Relaxed crystal structures

CaSe (Fm-3m), relaxed in HSEsol:
{"group": "Fm-3m", "cell": {"a": 5.882}, "sites": [["Ca", "4a", 0, 0, 0], ["Se", "4b", 0.5, 0.5, 0.5]]}

CaS (Fm-3m), relaxed in HSEsol:
{"group": "Fm-3m", "cell": {"a": 5.646}, "sites": [["Ca", "4a", 0, 0, 0], ["S", "4b", 0.5, 0.5, 0.5]]}

SrCa3S4 (Pm-3m), relaxed in HSEsol:
{"group": "Pm-3m", "cell": {"a": 5.74}, "sites": [["Sr", "1a", 0, 0, 0], ["Ca", "3c", 0, 0.5, 0.5], ["S", "1b", 0.5, 0.5, 0.5], ["S", "3d", 0.5, 0, 0]]}

Ca3SeS2 (I4/mmm), relaxed in HSEsol:
{"group": "I4/mmm", "cell": {"a": 4.052, "c": 17.165}, "sites": [["Se", "2a", 0, 0, 0], ["Ca", "2b", 0, 0, 0.5], ["Ca", "4e", 0, 0, 0.1698], ["S", "4e", 0, 0, 0.333]]}

NaCa2LaS4 (I4/mmm), relaxed in HSEsol:
{"group": "I4/mmm", "cell": {"a": 5.707, "c": 11.525}, "sites": [["La", "2a", 0, 0, 0], ["Na", "2b", 0, 0, 0.5], ["Ca", "4d", 0, 0.5, 0.25], ["S", "4c", 0, 0.5, 0], ["S", "4e", 0, 0, 0.2458]]}

Ca2MgSe3 (I4/mmm), relaxed in HSEsol:
{"group": "I4/mmm", "cell": {"a": 4.079, "c": 17.13}, "sites": [["Mg", "2a", 0, 0, 0], ["Se", "2b", 0, 0, 0.5], ["Se", "4e", 0, 0, 0.1608], ["Ca", "4e", 0, 0, 0.3343]]}

SrCa3S4 (Cmmm), relaxed in HSEsol:
{"group": "Cmmm", "cell": {"a": 11.461, "b": 8.107, "c": 4.052}, "sites": [["Sr", "2a", 0, 0, 0], ["Ca", "2b", 0.5, 0, 0], ["Ca", "4f", 0.25, 0.25, 0.5], ["S", "4g", 0.2543, 0, 0], ["S", "4j", 0, 0.2588, 0.5]]}

SrCa3S4 (R-3m), relaxed in HSEsol:
{"group": "R-3m", "cell": {"a": 4.05, "c": 39.712}, "sites": [["Sr", "3a", 0, 0, 0], ["Ca", "3b", 0, 0, 0.5], ["Ca", "6c", 0, 0, 0.2479], ["S", "6c", 0, 0, 0.3783], ["S", "6c", 0, 0, 0.1261]]}

SrCa3S4 (C2/m), relaxed in HSEsol:
{"group": "C2/m", "cell": {"a": 13.44, "b": 4.05, "c": 7.021, "beta": 100.01}, "sites": [["Sr", "2a", 0, 0, 0], ["Ca", "2d", 0, 0.5, 0.5], ["Ca", "4i", 0.2512, 0, 0.7482], ["S", "4i", 0.1262, 0, 0.3826], ["S", "4i", 0.6304, 0, 0.8695]]}
